Relaxed structures from a DFT study of F on O's site in a stack of amorphous SiO2 between Mo(110) electrodes with 1.8 more O per nm²

They can include metastable forms and reference structures, such as a clean host or a free molecule. Learned potentials proposed many of the starting structures, and made any amorphous part.

A periodic cell (FMo80O87Si42, net moment 1 μB), relaxed in r2SCAN:
210
Lattice="10.3305 0 0 -0.961 10.8722 0 0.6395 -0.0669 28.3016" pbc="T T T"
Mo 0.254 2.459 0.006
Mo 5.12 6.46 0.037
Mo -0.447 10.687 0.013
Mo 8.163 0.478 0.119
Mo 2.949 1.742 0.114
Mo 8.011 3.134 0.05
Mo 5.342 3.803 0.06
Mo 2.781 4.311 0.055
Mo 7.76 5.911 0.077
Mo 2.449 7.222 0.058
Mo -0.065 7.831 0.075
Mo 7.355 8.585 0.055
Mo 2.121 9.907 0.178
Mo 4.394 0.014 2.178
Mo 9.385 1.404 2.206
Mo 6.745 2.121 2.23
Mo 4.152 2.751 2.245
Mo 1.46 3.448 2.22
Mo 9.151 4.13 2.224
Mo 6.525 4.809 2.225
Mo 3.882 5.485 2.186
Mo 1.221 6.152 2.248
Mo 8.912 6.833 2.192
Mo 6.24 7.532 2.187
Mo 3.638 8.187 2.228
Mo 0.986 8.893 2.235
Mo 8.689 9.55 2.176
Mo 6.027 10.276 2.197
Mo 1.678 0.746 2.269
Mo 8.201 0.406 4.437
Mo 2.913 1.739 4.449
Mo 7.976 3.111 4.444
Mo 2.677 4.463 4.448
Mo 7.717 5.836 4.441
Mo 5.063 6.511 4.44
Mo 2.441 7.185 4.446
Mo -0.211 7.876 4.445
Mo 7.475 8.557 4.425
Mo 4.839 9.226 4.431
Mo 5.568 1.078 4.451
Mo 0.254 2.459 4.477
Mo 5.317 3.797 4.463
Mo 0.027 5.168 4.471
Mo 2.196 9.91 4.455
Mo -0.463 10.611 4.455
Mo 4.38 0.058 6.62
Mo 6.284 7.551 6.623
Mo 1.008 8.903 6.638
Mo 1.686 0.768 6.702
Mo 9.391 1.434 6.732
Mo 6.743 2.101 6.705
Mo 4.092 2.781 6.706
Mo 1.458 3.461 6.686
Mo 9.139 4.155 6.715
Mo 6.509 4.794 6.658
Mo 3.845 5.51 6.677
Mo 1.225 6.17 6.717
Mo 8.901 6.885 6.675
Mo 3.637 8.194 6.681
Mo 8.685 9.595 6.695
Mo 6.048 10.237 6.664
Mo 5.146 6.499 8.743
Mo 5.597 1.031 8.773
Mo 2.971 1.667 8.782
Mo -0.026 5.131 8.825
Mo 7.708 5.954 8.791
Mo -0.235 7.93 8.845
Mo 4.844 9.308 8.778
Mo 2.199 9.931 8.752
Mo 8.251 0.497 8.857
Mo 0.182 2.578 8.944
Mo 7.85 3.123 8.918
Mo 5.233 3.956 8.944
Mo 2.491 7.308 8.937
Mo 7.368 8.611 8.946
Mo -0.401 10.441 8.91
Mo 2.6 4.379 8.963
O 1.861 2.744 10.045
O 9.361 6.361 10.317
O 9.846 0.761 10.387
O 4.092 7.002 10.516
O 6.434 3.254 10.589
Si 1.185 8.886 10.814
Si 4.243 5.393 10.901
O 7.045 8.512 10.871
O 2.661 5.039 11.31
Si 9.797 6.649 11.893
O 0.661 7.75 11.887
O 1.769 10.008 11.864
Si 9.757 0.697 12.032
Si 6.508 4.027 12.026
O 8.086 4.559 12.217
O 5.253 5.048 12.171
Si 7.57 8.669 12.377
O 8.886 1.96 12.523
O 0.239 5.308 12.456
O 8.287 10.124 12.512
Si 1.777 4.806 12.65
O 0.85 0.898 12.713
O 8.572 7.394 12.684
O 1.894 3.254 13.072
O 4.048 10.089 13.086
O 6.72 3.048 13.339
Si 8.36 3.286 13.276
Si 2.444 10.25 13.298
O 6.355 8.72 13.454
Si 1.71 1.786 13.729
O 2.487 5.677 13.799
O 3.051 0.877 13.88
Si 5.144 9.527 14.146
O 1.971 9.118 14.381
O 9.244 3.648 14.573
O 6.6 -0.036 14.957
O 0.953 2.066 15.154
O 4.383 8.524 15.165
Si 2.476 5.437 15.396
O 5.424 2.391 15.489
Si 2.826 8.457 15.6
Si 0.097 3.363 15.685
O 1.123 4.622 15.807
O 3.818 4.6 15.766
Si 6.347 1.146 16.006
O 2.434 6.936 16.01
O 7.828 1.638 16.414
Si 4.939 3.635 16.408
O 6.322 4.398 16.866
O 2.571 9.383 16.894
O 9.743 3.117 17.146
O 5.301 6.739 17.255
O 5.575 0.654 17.352
Si 8.834 1.827 17.678
O 4.271 2.99 17.738
O 0.152 10.12 17.704
Si 6.465 5.692 17.821
O 8.027 6.119 18.014
Si 1.738 10.089 18.058
F 7.911 10.164 18.192
Si 4.569 1.513 18.311
O 3.173 0.723 18.37
Si 4.496 6.647 18.699
O 2.976 6.068 18.819
Si 9.338 9.838 18.802
O 7.895 1.834 19.052
O 0.247 6.102 19.094
O 9.225 8.274 19.085
Si 9.056 6.684 19.166
O 5.656 5.601 19.277
O 4.591 8.126 19.306
O 1.946 9.242 19.402
O 5.31 1.652 19.738
Si 1.698 6.026 19.853
Si 6.814 1.15 20.082
O 5.79 10.392 20.09
O 9.675 10.673 20.149
O 8.336 6.399 20.581
Si 5.122 8.998 20.553
O 1.672 4.653 20.706
O 1.952 7.21 20.933
Si 2.21 8.808 20.927
O 6.307 8.158 21.271
O 3.73 9.198 21.409
O 7.15 1.616 21.582
Si 7.276 6.912 21.677
Si -0.27 10.398 21.717
O 1.072 9.5 21.838
O 6.368 5.684 22.139
Si 1.387 4.164 22.212
O 10.36 3.262 22.301
O 8.717 9.69 22.28
O 1.002 0.849 22.585
O 2.585 3.16 22.702
O 8.09 7.337 23.013
Si 7.423 1.502 23.151
O 1.323 5.425 23.238
Si 10.377 1.956 23.285
O 4.907 4.106 23.349
O 8.974 1.167 23.427
Si 5.757 5.439 23.598
Si 8.273 8.83 23.568
O 7.257 2.95 23.808
O 6.458 0.438 23.895
Si 3.6 3.397 23.931
O 4.84 6.658 24.093
O 6.947 9.252 24.387
O 9.55 8.895 24.564
O 4.271 9.075 24.706
O 4.048 2.122 24.817
O 0.474 2.497 24.756
O 6.885 5.246 24.772
Si 1.785 5.548 24.809
Si 5.591 10.024 24.88
O 2.947 4.435 24.984
O 2.435 7.045 25.027
Si 7.264 3.738 25.194
Si 4.002 7.535 25.151
O 0.472 5.036 25.672
O 8.664 3.557 25.997
O 6.068 3.163 26.147
Si 10.379 3.425 26.067
Si 9.683 8.925 26.141
Si 4.583 2.324 26.371
O 5.668 10.414 26.457
O 4.57 7.412 26.708
O 0.836 9.228 26.729
O 9.202 7.523 26.876
O 8.768 10.06 26.913
O 2.462 5.571 27.237
Mo 5.502 9.101 28.139
Mo 6.159 0.868 28.245
Mo 0.768 5.102 28.29

A periodic cell (Mo80O88Si42), relaxed in r2SCAN:
210
Lattice="10.3305 0 0 -0.961 10.8722 0 0.6395 -0.0669 28.3016" pbc="T T T"
Mo 0.252 2.471 -0.002
Mo 8.01 3.119 0.044
Mo 5.33 3.79 0.047
Mo 2.788 4.313 0.04
Mo 5.126 6.46 0.021
Mo 2.46 7.215 0.049
Mo 7.388 8.572 0.033
Mo -0.446 10.707 0.042
Mo 8.171 0.486 0.119
Mo 2.962 1.736 0.091
Mo 7.746 5.891 0.1
Mo -0.097 7.792 0.065
Mo 2.112 9.88 0.143
Mo 4.396 0.012 2.163
Mo 9.383 1.402 2.21
Mo 6.742 2.116 2.225
Mo 4.152 2.747 2.234
Mo 1.461 3.443 2.213
Mo 9.155 4.123 2.224
Mo 6.525 4.807 2.212
Mo 3.885 5.483 2.179
Mo 1.227 6.15 2.239
Mo 8.921 6.829 2.193
Mo 6.245 7.535 2.175
Mo 3.643 8.185 2.217
Mo 0.995 8.891 2.224
Mo 8.694 9.543 2.173
Mo 6.029 10.268 2.182
Mo 1.687 0.745 2.261
Mo 8.201 0.394 4.432
Mo 5.566 1.064 4.442
Mo 2.913 1.728 4.444
Mo 7.974 3.102 4.441
Mo 2.678 4.453 4.441
Mo 7.717 5.825 4.436
Mo 5.065 6.5 4.433
Mo 2.443 7.175 4.438
Mo -0.21 7.864 4.441
Mo 7.475 8.546 4.418
Mo 4.838 9.215 4.425
Mo 2.196 9.898 4.448
Mo 0.258 2.447 4.473
Mo 5.316 3.784 4.46
Mo 0.031 5.156 4.468
Mo -0.46 10.598 4.451
Mo 4.378 0.04 6.622
Mo 6.284 7.533 6.618
Mo 1.012 8.886 6.639
Mo 1.686 0.748 6.699
Mo 9.39 1.416 6.727
Mo 6.743 2.084 6.702
Mo 4.093 2.764 6.702
Mo 1.461 3.443 6.683
Mo 9.14 4.139 6.707
Mo 6.508 4.778 6.654
Mo 3.847 5.492 6.676
Mo 1.225 6.152 6.713
Mo 8.899 6.868 6.669
Mo 3.639 8.177 6.677
Mo 8.687 9.576 6.695
Mo 6.048 10.22 6.66
Mo 5.594 1.013 8.77
Mo 2.971 1.646 8.783
Mo -0.025 5.106 8.819
Mo 7.703 5.931 8.784
Mo 5.145 6.474 8.752
Mo -0.242 7.903 8.847
Mo 4.844 9.281 8.768
Mo 2.194 9.914 8.762
Mo 8.247 0.472 8.854
Mo 0.181 2.557 8.936
Mo 7.849 3.098 8.912
Mo 5.236 3.93 8.949
Mo 2.492 7.28 8.94
Mo -0.403 10.416 8.901
Mo 2.601 4.362 8.958
Mo 7.365 8.587 8.953
O 1.857 2.728 10.04
O 9.343 6.302 10.314
O 9.825 0.707 10.384
O 4.11 6.955 10.533
O 6.451 3.216 10.595
Si 1.193 8.755 10.819
Si 4.258 5.345 10.922
O 7.065 8.471 10.879
O 2.68 5.006 11.35
Si 9.788 6.548 11.893
O 0.666 7.632 11.906
O 1.747 9.889 11.868
Si 9.777 0.621 12.028
Si 6.517 3.947 12.054
O 5.272 4.983 12.189
O 8.093 4.465 12.29
O 0.221 5.186 12.424
Si 7.599 8.601 12.385
O 8.353 10.037 12.521
O 0.895 0.849 12.643
O 8.891 1.854 12.569
Si 1.767 4.727 12.659
O 8.569 7.302 12.687
O 4.038 9.93 13.031
O 1.94 3.178 13.069
Si 8.352 3.17 13.329
Si 2.446 10.138 13.29
O 6.707 2.933 13.35
O 6.394 8.678 13.471
Si 1.755 1.698 13.689
O 3.093 0.787 13.832
O 2.376 5.598 13.86
Si 5.119 9.411 14.125
O 1.975 9.068 14.438
O 9.227 3.487 14.651
O 5.488 10.755 14.956
O 0.995 1.927 15.118
O 4.38 8.343 15.094
O 5.343 2.376 15.499
Si 2.38 5.348 15.454
Si 2.846 8.348 15.618
Si 0.103 3.153 15.732
O 3.755 4.564 15.809
O 1.072 4.463 15.904
Si 6.245 1.099 15.972
O 2.346 6.86 16.043
O 7.735 1.584 16.347
Si 4.909 3.633 16.43
O 6.276 4.451 16.832
O 2.757 9.27 16.942
O 9.812 2.705 17.183
O 5.235 6.793 17.338
O 5.554 0.636 17.366
Si 8.688 1.592 17.644
O 0.329 9.826 17.714
O 4.301 2.999 17.794
Si 6.4 5.712 17.84
O 9.344 0.137 17.872
O 7.952 6.172 18.05
Si 1.883 10.009 18.062
O 3.134 0.718 18.24
Si 4.538 1.494 18.312
Si 9.373 10.031 18.664
Si 4.463 6.657 18.796
O 2.901 6.196 18.891
O 8.716 8.565 18.857
O 7.82 1.834 19.018
O 0.188 6.591 19.083
Si 8.921 6.98 19.112
O 5.585 5.529 19.285
O 4.681 8.07 19.509
O 2.21 9.359 19.484
O 5.244 1.559 19.763
Si 1.591 6.269 19.886
Si 6.78 1.143 20.084
O 5.86 10.387 20.099
O 9.813 10.696 20.087
O 8.356 6.661 20.588
O 1.403 4.873 20.686
Si 5.19 9.034 20.686
O 1.962 7.358 21.031
Si 2.314 8.94 21.025
O 6.356 8.279 21.503
O 7.117 1.656 21.569
O 3.822 9.288 21.555
Si -0.205 10.509 21.674
Si 7.365 7.037 21.79
O 1.171 9.683 21.882
Si 1.268 4.334 22.201
O 6.506 5.755 22.204
O 8.8 9.77 22.249
O 10.272 3.393 22.328
O 0.991 1.003 22.501
O 2.522 3.355 22.613
Si 7.411 1.554 23.137
O 8.226 7.431 23.104
Si 10.351 2.054 23.259
O 4.891 4.18 23.254
O 1.232 5.563 23.266
O 8.967 1.23 23.402
Si 5.764 5.481 23.597
Si 8.373 8.96 23.58
O 7.239 3.007 23.786
Si 3.56 3.513 23.843
O 6.465 0.49 23.906
O 4.83 6.7 24.062
O 7.033 9.363 24.394
O 9.658 9.1 24.562
O 3.983 2.231 24.74
O 0.475 2.555 24.738
O 4.335 9.112 24.719
O 6.811 5.251 24.837
Si 1.759 5.639 24.819
O 2.943 4.546 24.919
Si 5.644 10.075 24.887
O 2.437 7.127 25.049
Si 4.023 7.575 25.148
Si 7.237 3.74 25.205
O 0.468 5.08 25.698
O 8.652 3.574 25.985
O 6.064 3.085 26.139
Si 10.371 3.46 26.06
Si 9.77 9.02 26.14
Si 4.501 2.37 26.311
O 5.709 10.456 26.468
O 4.594 7.419 26.699
O 9.28 7.598 26.805
O 0.913 9.302 26.777
O 8.817 10.107 26.934
O 2.468 5.573 27.221
Mo 5.503 9.107 28.141
Mo 6.159 0.877 28.228
Mo 0.769 5.099 28.274

A periodic cell (FMo80O87Si42, net moment 1 μB), relaxed in HSE06:
210
Lattice="10.3305 0 0 -0.961 10.8722 0 0.6395 -0.0669 28.3016" pbc="T T T"
Mo 0.247 2.448 0.038
Mo 0.145 5.149 0.005
Mo 2.974 1.752 0.138
Mo 8.022 3.114 0.079
Mo 5.346 3.78 0.099
Mo 2.777 4.31 0.105
Mo 7.769 5.894 0.12
Mo 5.122 6.456 0.079
Mo 2.457 7.193 0.09
Mo -0.06 7.811 0.111
Mo 7.373 8.566 0.084
Mo -0.434 10.659 0.056
Mo 8.177 0.45 0.157
Mo 2.122 9.883 0.223
Mo 9.388 1.385 2.208
Mo 6.748 2.1 2.237
Mo 1.462 3.432 2.225
Mo 9.156 4.106 2.233
Mo 6.534 4.79 2.231
Mo 3.891 5.47 2.192
Mo 8.92 6.809 2.202
Mo 6.246 7.514 2.193
Mo 3.641 8.166 2.241
Mo 0.993 8.874 2.239
Mo 8.695 9.532 2.189
Mo 6.04 10.257 2.212
Mo 3.443 10.863 2.171
Mo 1.679 0.73 2.274
Mo 4.165 2.735 2.254
Mo 1.229 6.13 2.256
Mo 8.206 0.385 4.425
Mo 5.581 1.059 4.446
Mo 2.921 1.718 4.434
Mo 7.989 3.091 4.435
Mo 5.325 3.778 4.446
Mo 2.686 4.445 4.438
Mo 7.725 5.812 4.433
Mo 5.07 6.496 4.44
Mo 2.449 7.167 4.432
Mo -0.203 7.854 4.438
Mo 7.483 8.536 4.425
Mo 4.844 9.208 4.419
Mo -0.456 10.592 4.442
Mo 0.26 2.444 4.469
Mo 0.035 5.152 4.463
Mo 2.203 9.893 4.451
Mo 4.387 0.04 6.594
Mo 6.524 4.769 6.641
Mo 3.853 5.486 6.639
Mo 6.284 7.523 6.585
Mo 1.012 8.883 6.608
Mo 1.691 0.749 6.67
Mo 9.402 1.417 6.707
Mo 6.74 2.079 6.676
Mo 4.092 2.757 6.677
Mo 1.47 3.442 6.659
Mo 9.143 4.137 6.698
Mo 1.233 6.146 6.694
Mo 8.904 6.868 6.657
Mo 3.644 8.177 6.662
Mo 8.687 9.572 6.677
Mo 6.062 10.207 6.658
Mo 5.576 0.99 8.7
Mo 2.966 1.65 8.727
Mo 7.71 5.981 8.731
Mo 5.144 6.467 8.695
Mo 4.839 9.275 8.715
Mo 2.176 9.896 8.693
Mo 8.249 0.533 8.806
Mo -0.021 5.119 8.778
Mo -0.23 7.925 8.795
Mo 0.198 2.58 8.877
Mo 7.863 3.035 8.896
Mo 5.232 3.948 8.905
Mo 2.632 4.354 8.917
Mo 2.512 7.291 8.88
Mo 7.376 8.542 8.938
Mo -0.386 10.415 8.861
O 1.866 2.746 9.971
O 9.837 0.714 10.329
O 9.357 6.336 10.251
O 6.495 3.309 10.528
O 4.106 6.97 10.456
O 7.082 8.593 10.839
Si 1.234 8.87 10.779
Si 4.265 5.366 10.861
O 2.684 5.028 11.274
Si 9.794 6.631 11.824
O 0.65 7.732 11.812
O 1.822 9.938 11.871
Si 9.793 0.679 11.975
Si 6.535 4.014 11.999
O 5.275 5.027 12.134
O 8.101 4.535 12.254
O 0.24 5.288 12.37
Si 7.606 8.685 12.355
O 8.915 1.932 12.478
O 8.361 10.114 12.508
O 0.904 0.912 12.603
Si 1.775 4.798 12.595
O 8.57 7.377 12.617
O 1.915 3.253 13.015
O 4.096 10.085 13.091
O 6.722 2.98 13.276
Si 8.362 3.226 13.265
Si 2.492 10.235 13.29
O 6.405 8.752 13.447
Si 1.754 1.775 13.644
O 3.095 0.88 13.801
O 2.415 5.676 13.774
Si 5.187 9.535 14.156
O 2.023 9.159 14.427
O 9.227 3.533 14.591
O 6.619 -0.015 14.976
O 1.012 2.015 15.077
O 4.427 8.504 15.149
O 5.321 2.397 15.439
Si 2.393 5.426 15.366
Si 2.875 8.441 15.613
Si 0.118 3.244 15.667
O 3.723 4.584 15.737
O 1.062 4.575 15.787
Si 6.284 1.188 15.978
O 2.403 6.928 15.971
O 7.691 1.817 16.439
Si 4.864 3.649 16.359
O 6.224 4.482 16.749
O 2.688 9.317 16.954
O 9.858 2.859 17.141
O 5.536 0.67 17.319
O 5.227 6.79 17.33
Si 8.325 2.588 17.722
O 4.273 3.013 17.729
O 0.272 9.98 17.726
Si 6.385 5.697 17.807
O 7.943 6.129 18.023
F 8.184 10.639 18.015
Si 1.838 10.054 18.087
O 3.169 0.731 18.333
Si 4.557 1.53 18.293
Si 9.366 9.917 18.746
Si 4.447 6.623 18.777
O 2.901 6.122 18.884
O 8.898 8.401 18.938
O 7.932 1.757 19.108
O 0.178 6.335 19.113
Si 8.944 6.809 19.138
O 5.578 5.502 19.25
O 4.619 8.042 19.484
O 2.089 9.311 19.478
O 5.311 1.652 19.713
Si 1.609 6.143 19.899
Si 6.796 1.132 20.105
O 5.771 10.377 20.105
O 9.735 10.644 20.145
O 8.3 6.517 20.584
O 1.514 4.768 20.743
Si 5.137 9.002 20.66
O 1.913 7.291 21
Si 2.254 8.872 21.009
O 6.336 8.238 21.424
O 3.764 9.221 21.53
O 7.077 1.598 21.618
Si -0.239 10.45 21.726
Si 7.302 6.976 21.753
O 1.125 9.601 21.894
O 6.401 5.736 22.194
Si 1.328 4.252 22.257
O 8.778 9.72 22.326
O 10.315 3.34 22.362
O 0.985 0.936 22.552
O 2.556 3.258 22.693
O 8.16 7.366 23.067
Si 7.399 1.505 23.178
Si 10.351 2.004 23.297
O 4.901 4.136 23.336
O 1.29 5.486 23.312
O 8.96 1.197 23.409
Si 5.765 5.449 23.634
Si 8.326 8.865 23.612
O 7.229 2.941 23.855
Si 3.587 3.441 23.921
O 6.471 0.432 23.951
O 4.846 6.65 24.158
O 6.998 9.28 24.432
O 9.589 8.927 24.623
O 4.026 2.162 24.806
O 0.446 2.502 24.783
O 6.88 5.233 24.811
O 4.316 9.068 24.763
Si 1.784 5.568 24.876
Si 5.629 10.022 24.932
O 2.953 4.462 24.996
O 2.451 7.059 25.099
Si 7.243 3.725 25.242
Si 4.02 7.537 25.212
O 0.48 5.029 25.741
O 8.647 3.549 26.04
Si 10.367 3.414 26.107
O 6.036 3.165 26.188
Si 9.712 8.917 26.196
Si 4.539 2.329 26.373
O 5.702 10.405 26.51
O 4.583 7.425 26.774
O 0.86 9.213 26.791
O 9.226 7.516 26.92
O 8.799 10.04 26.989
O 2.469 5.55 27.27
Mo 5.533 9.091 28.172
Mo 6.158 0.848 28.288

A periodic cell (FMo80O87Si42), relaxed in HSE06:
210
Lattice="10.3305 0 0 -0.961 10.8722 0 0.6395 -0.0669 28.3016" pbc="T T T"
Mo 0.244 2.469 0.037
Mo 0.136 5.177 0.004
Mo 2.962 1.777 0.125
Mo 8.017 3.126 0.079
Mo 5.334 3.798 0.084
Mo 2.778 4.336 0.083
Mo 7.762 5.897 0.137
Mo 5.114 6.483 0.065
Mo 2.448 7.205 0.069
Mo -0.097 7.816 0.085
Mo 7.383 8.592 0.058
Mo -0.439 10.681 0.062
Mo 8.175 0.47 0.155
Mo 2.113 9.89 0.209
Mo 4.4 0.013 2.162
Mo 9.387 1.402 2.208
Mo 6.744 2.119 2.229
Mo 4.159 2.757 2.245
Mo 1.46 3.453 2.22
Mo 9.154 4.124 2.234
Mo 6.529 4.814 2.213
Mo 3.886 5.492 2.178
Mo 1.227 6.156 2.237
Mo 8.919 6.831 2.201
Mo 6.245 7.536 2.183
Mo 3.642 8.19 2.219
Mo 0.992 8.894 2.225
Mo 8.696 9.552 2.181
Mo 6.04 10.274 2.203
Mo 1.682 0.751 2.268
Mo 8.203 0.395 4.422
Mo 5.576 1.071 4.436
Mo 2.916 1.733 4.428
Mo 7.982 3.108 4.426
Mo 5.319 3.793 4.438
Mo 2.68 4.462 4.425
Mo 7.72 5.83 4.426
Mo 5.068 6.509 4.427
Mo 2.446 7.181 4.422
Mo -0.207 7.87 4.431
Mo 7.478 8.554 4.415
Mo 4.839 9.22 4.41
Mo 2.199 9.905 4.44
Mo -0.456 10.606 4.436
Mo 0.258 2.456 4.461
Mo 0.034 5.166 4.456
Mo 4.381 0.048 6.591
Mo 6.519 4.782 6.638
Mo 3.853 5.496 6.635
Mo 8.898 6.877 6.641
Mo 6.279 7.533 6.576
Mo 3.648 8.188 6.65
Mo 1.015 8.896 6.603
Mo 1.691 0.755 6.664
Mo 9.403 1.43 6.7
Mo 6.736 2.087 6.663
Mo 4.091 2.768 6.666
Mo 1.468 3.453 6.655
Mo 9.138 4.149 6.676
Mo 1.23 6.159 6.68
Mo 8.686 9.579 6.684
Mo 6.065 10.219 6.654
Mo 5.57 1.007 8.685
Mo 2.966 1.657 8.725
Mo 7.701 5.99 8.715
Mo 5.135 6.475 8.704
Mo 4.842 9.261 8.7
Mo 2.178 9.914 8.694
Mo 8.239 0.553 8.816
Mo -0.026 5.12 8.765
Mo -0.229 7.921 8.798
Mo 0.205 2.613 8.851
Mo 7.87 3.018 8.88
Mo 5.235 3.944 8.909
Mo 2.638 4.373 8.891
Mo 2.509 7.291 8.877
Mo 7.372 8.536 8.913
Mo -0.387 10.403 8.872
O 1.86 2.756 9.961
O 9.363 6.307 10.264
O 9.768 0.592 10.385
O 6.521 3.293 10.545
O 4.108 6.938 10.486
O 7.125 8.597 10.847
Si 1.225 8.769 10.752
Si 4.289 5.335 10.869
O 2.723 4.978 11.336
Si 9.815 6.576 11.829
O 0.681 7.66 11.856
O 1.773 9.876 11.853
Si 9.773 0.588 12.01
Si 6.551 3.983 12.009
O 5.304 5.006 12.159
O 8.128 4.475 12.304
O 0.248 5.22 12.392
Si 7.625 8.618 12.357
O 0.91 0.845 12.584
O 8.928 1.844 12.582
Si 1.782 4.736 12.609
O 8.585 7.31 12.635
O 8.361 10.046 12.63
O 1.915 3.19 13.072
O 4.051 9.945 13.052
O 6.718 2.938 13.301
Si 8.358 3.163 13.294
Si 2.451 10.135 13.259
O 6.395 8.644 13.442
Si 1.758 1.688 13.627
O 3.093 0.783 13.816
O 2.388 5.586 13.839
Si 5.14 9.384 14.099
O 1.988 9.071 14.429
O 9.206 3.457 14.667
O 5.534 10.716 14.968
O 1 1.897 15.079
O 4.394 8.345 15.102
Si 2.395 5.337 15.415
O 5.395 2.363 15.492
Si 2.852 8.335 15.584
Si 0.137 3.14 15.658
O 3.77 4.551 15.79
Si 6.246 1.06 15.95
O 1.092 4.44 15.887
O 2.363 6.845 16.023
O 7.757 1.516 16.373
Si 4.896 3.603 16.413
O 6.259 4.386 16.904
O 2.729 9.256 16.925
O 9.879 2.653 17.165
O 5.217 6.742 17.346
O 5.572 0.625 17.359
Si 8.669 1.718 17.634
O 4.228 2.932 17.732
O 0.321 10.037 17.655
F 9.343 0.091 17.88
Si 6.374 5.678 17.872
O 7.935 6.129 18.072
Si 1.897 9.98 18.062
Si 4.591 1.489 18.328
O 3.253 0.62 18.44
Si 9.485 9.947 18.726
Si 4.436 6.641 18.805
O 8.802 8.518 18.753
O 2.886 6.163 18.932
O 7.959 1.772 19.065
O 0.168 6.508 19.148
Si 8.918 6.918 19.126
O 5.565 5.535 19.317
O 4.641 8.092 19.449
O 1.956 9.155 19.428
O 5.372 1.694 19.723
Si 1.59 6.203 19.949
Si 6.829 1.146 20.132
O 5.825 10.398 20.056
O 9.717 10.692 20.11
O 8.291 6.742 20.582
Si 5.133 9.048 20.643
O 1.423 4.815 20.744
Si 2.231 8.887 20.998
O 1.957 7.301 21.087
O 3.732 9.347 21.43
O 6.275 8.297 21.478
O 7.177 1.626 21.601
Si -0.259 10.5 21.731
Si 7.29 7.065 21.8
O 1.106 9.656 21.839
O 6.441 5.778 22.185
Si 1.299 4.297 22.281
O 8.757 9.756 22.28
O 10.291 3.37 22.371
O 0.973 0.99 22.518
O 2.546 3.307 22.666
O 8.162 7.443 23.096
Si 7.42 1.532 23.198
Si 10.354 2.046 23.322
O 4.898 4.17 23.274
O 1.274 5.525 23.326
O 8.975 1.211 23.44
Si 5.766 5.472 23.618
Si 8.333 8.949 23.631
O 7.231 2.977 23.829
O 6.455 0.454 23.897
Si 3.591 3.48 23.896
O 4.847 6.682 24.115
O 6.998 9.354 24.42
O 9.619 9.068 24.592
O 4.318 9.089 24.71
O 4.029 2.201 24.774
O 0.484 2.526 24.785
O 6.878 5.254 24.788
Si 1.787 5.6 24.905
Si 5.607 10.064 24.924
O 2.974 4.509 24.964
O 2.453 7.099 25.072
Si 7.246 3.749 25.239
Si 4.027 7.563 25.193
O 0.471 5.042 25.724
O 8.657 3.55 25.999
Si 10.374 3.43 26.128
O 6.033 3.181 26.154
Si 9.745 9.001 26.18
Si 4.524 2.366 26.366
O 5.665 10.453 26.484
O 4.593 7.445 26.738
O 9.253 7.585 26.845
O 0.894 9.276 26.779
O 8.814 10.106 26.963
O 2.45 5.568 27.229
Mo 5.548 9.109 28.169
Mo 6.144 0.874 28.288
